Relaxed structures: P63/mmc Li3As(10-11) on F-43m GaN(100)

2 cells of Li3As(10-11) on 8 of GaN(100), with [1-210] along [001]; the film is strained by +4.4% and +3.5% in the plane and −1.4% along its normal. The learned potential PET-MAD placed the film on the substrate, for up to three pairs of terminations. DFT then relaxed up to 6 Å on each side of the interface, with the rest of the substrate held and the rest of the film rigid, and the same atoms of each slab alone.

The interface (As28Ga72Li84N72), relaxed in r2SCAN+rVV10:
256
Lattice="3.1795 3.1795 0 -12.7181 12.7181 0 0 0 57.6" pbc="T T F"
N -0.064 1.591 7.133
N -3.243 4.771 7.133
N -6.423 7.95 7.133
N -9.602 11.13 7.133
Ga 0.005 0.264 8.344
Ga 0.005 2.916 8.349
Ga -3.174 3.443 8.344
Ga -3.174 6.096 8.349
Ga -6.354 6.623 8.344
Ga -6.354 9.275 8.349
Ga -9.533 9.802 8.344
Ga -9.533 12.455 8.349
N -1.59 3.184 9.451
N 1.591 3.177 9.452
N -4.769 6.364 9.451
N -1.588 6.356 9.452
N -7.949 9.543 9.451
N -4.768 9.536 9.452
N -11.128 12.723 9.451
N -7.947 12.715 9.452
Ga -1.572 4.77 10.589
Ga 1.573 4.77 10.584
Ga -4.752 7.95 10.589
Ga -1.607 7.949 10.584
Ga -7.931 11.129 10.589
Ga -4.786 11.129 10.584
Ga -11.111 14.309 10.589
Ga -7.966 14.308 10.584
N 0 1.59 11.692
N -3.18 4.77 11.692
N 0.001 4.77 11.706
N -6.36 7.949 11.692
N -3.179 7.949 11.706
N -9.539 11.129 11.692
N -6.358 11.129 11.706
N -9.538 14.308 11.706
Ga 0 0 12.826
Ga -3.18 3.179 12.826
Ga 0 3.179 12.826
Ga -6.359 6.359 12.826
Ga -3.179 6.359 12.826
Ga -9.539 9.539 12.826
Ga -6.359 9.539 12.826
Ga -9.539 12.718 12.826
N -1.59 3.179 13.95
N 1.59 3.18 13.95
N -4.769 6.359 13.95
N -1.59 6.359 13.95
N -7.949 9.539 13.95
N -4.769 9.539 13.95
N -11.128 12.718 13.95
N -7.949 12.718 13.95
Ga -1.59 1.59 15.074
Ga 1.59 1.59 15.074
Ga -4.769 4.769 15.074
Ga -1.59 4.769 15.074
Ga -7.949 7.949 15.074
Ga -4.769 7.949 15.074
Ga -11.128 11.128 15.074
Ga -7.949 11.128 15.074
N 0 1.59 16.198
N -3.179 4.769 16.198
N 0 4.769 16.198
N -6.359 7.949 16.198
N -3.179 7.949 16.198
N -9.539 11.128 16.198
N -6.359 11.128 16.198
N -9.539 14.308 16.198
Ga 0 0 17.322
Ga -3.179 3.179 17.322
Ga 0 3.179 17.322
Ga -6.359 6.359 17.322
Ga -3.179 6.359 17.322
Ga -9.539 9.539 17.322
Ga -6.359 9.539 17.322
Ga -9.539 12.718 17.322
N -1.59 3.179 18.447
N 1.59 3.18 18.447
N -4.769 6.359 18.447
N -1.59 6.359 18.447
N -7.949 9.539 18.447
N -4.769 9.539 18.447
N -11.128 12.718 18.447
N -7.949 12.718 18.447
Ga -1.59 1.59 19.571
Ga 1.59 1.59 19.571
Ga -4.769 4.769 19.571
Ga -1.59 4.769 19.571
Ga -7.949 7.949 19.571
Ga -4.769 7.949 19.571
Ga -11.128 11.128 19.571
Ga -7.949 11.128 19.571
N 0 1.59 20.695
N -3.179 4.769 20.695
N 0 4.769 20.695
N -6.359 7.949 20.695
N -3.179 7.949 20.695
N -9.539 11.128 20.695
N -6.359 11.128 20.695
N -9.539 14.308 20.695
Ga -0.012 3.18 21.81
Ga -6.351 6.359 21.809
Ga -3.178 6.353 21.811
Ga -0.006 6.361 21.812
Ga -6.385 9.54 21.816
Ga -12.69 12.719 21.814
Ga -9.521 12.715 21.82
Ga -6.368 12.721 21.821
N -1.606 3.208 22.936
N 1.598 3.185 22.897
N -4.76 6.327 22.935
N -1.595 6.352 22.939
N -4.775 9.542 22.905
N -11.096 12.699 22.947
N -7.973 9.56 22.952
N -7.944 12.718 22.966
Ga 1.554 4.768 24.003
Ga -4.739 7.95 23.995
Ga -4.83 11.121 24.027
Ga -11.063 14.326 24.009
Ga -1.624 4.793 24.093
Ga -1.567 7.91 24.082
Ga -11.074 11.111 24.112
Ga -7.983 11.147 24.12
N 0.014 1.603 25.032
N -6.36 7.941 25.048
N 0.008 4.798 25.184
N -3.2 7.908 25.183
N -6.369 11.117 25.222
N -9.519 14.335 25.204
N -3.197 4.761 25.254
N -9.531 11.13 25.306
Ga -0.22 3.155 26.124
Ga -6.132 6.37 26.106
Ga -6.587 9.472 26.191
Ga -12.464 12.802 26.171
Ga -3.088 3.209 26.48
Ga -3.291 6.327 26.467
Ga -9.454 9.509 26.536
Ga -9.606 12.753 26.466
N -1.423 2.871 27.441
N -4.968 6.622 27.473
N -7.838 9.132 27.48
N -11.233 13.148 27.477
Li 0.64 4.796 28.288
As -1.656 6.243 28.261
As -7.975 12.815 28.31
Li -6.565 7.696 28.431
Li -3.947 8.019 28.37
Li -10.06 14.537 28.398
Li 0.114 1.621 28.518
Li -7.145 10.524 28.544
Li -4.392 5.411 28.933
Li -10.475 12.013 28.939
Li -1.38 3.727 29.261
Li -8.515 8.784 29.439
As 1.633 3.478 29.924
As -5.355 9.399 29.855
Li -4.099 7.723 31.18
Li -9.416 14.937 31.164
Li 0.369 1.905 31.407
Li -6.914 7.354 31.428
Li 0.769 4.88 31.831
Li -6.665 10.152 31.868
Li -2.576 5.521 32.104
Li -7.275 13.494 32.115
As -5.256 5.296 32.466
As -10.233 12.98 32.496
As -1.044 3.657 33.078
As -8.601 8.783 33.083
Li -0.518 6.681 33.675
Li -4.232 7.216 33.686
Li -8.467 11.45 33.675
Li -9.001 15.165 33.686
Li 0.872 2.113 34.235
Li -3.897 10.061 34.235
Li 1.193 4.975 34.767
Li -6.756 9.744 34.767
Li -1.65 4.638 35.318
Li -2.186 8.353 35.328
Li -6.419 12.586 35.318
Li -10.134 13.122 35.328
As 2.899 3.266 35.92
As -5.05 8.036 35.92
As -0.454 6.62 36.421
As -8.403 11.389 36.421
Li 0.914 2.071 37.023
Li -3.321 6.305 37.012
Li -3.855 10.019 37.023
Li -8.091 14.254 37.012
Li 1.248 4.916 37.572
Li -6.701 9.685 37.572
Li -1.611 4.599 38.104
Li -6.38 12.548 38.104
Li 2.96 3.207 38.665
Li -1.273 7.441 38.655
Li -4.989 7.977 38.665
Li -9.222 12.21 38.655
As 0.096 2.89 39.256
As -4.674 10.839 39.256
As -3.258 6.244 39.758
As -8.027 14.193 39.758
Li -2.945 9.108 40.349
Li -10.894 13.877 40.349
Li 1.29 4.874 40.359
Li -6.659 9.643 40.359
Li -1.555 4.54 40.909
Li -6.325 12.489 40.909
Li -1.234 7.402 41.441
Li -9.183 12.171 41.441
Li 0.157 2.831 42.002
Li -4.077 7.065 41.991
Li -4.613 10.78 42.002
Li -8.846 15.014 41.991
As 0.472 5.694 42.593
As -7.477 10.463 42.593
As -2.882 9.047 43.094
As -10.83 13.817 43.094
Li 2.2 3.963 43.685
Li -1.513 4.498 43.696
Li -5.749 8.732 43.685
Li -6.283 12.447 43.696
Li -1.179 7.343 44.245
Li -9.128 12.112 44.245
Li -4.038 7.026 44.778
Li -8.807 14.975 44.778
Li 1.069 1.919 45.328
Li 0.533 5.635 45.339
Li -3.701 9.868 45.328
Li -7.416 10.404 45.339
As -2.382 5.368 45.922
As -7.152 13.317 45.922
As 2.272 3.895 46.379
As -5.676 8.664 46.379
Li -0.653 3.638 46.981
Li -1.23 7.395 47.021
Li -5.423 11.587 46.981
Li -9.178 12.165 47.021
Li -4.041 7.025 47.631
Li -8.811 14.974 47.631
Li 1.044 1.944 47.957
Li -3.726 9.892 47.957
Li -2.217 5.208 48.547
Li -6.986 13.157 48.547
Li 1.484 4.681 48.663
Li -6.465 9.45 48.663
As -2.068 8.208 49.369
As -10.017 12.978 49.369
As -0.622 3.61 49.621
As -5.392 11.558 49.621
Li 0.032 6.132 50.245
Li -7.917 10.901 50.245
Li -3.519 6.486 50.493
Li -8.289 14.435 50.493
Li 1.016 1.943 50.552
Li -3.753 9.892 50.552
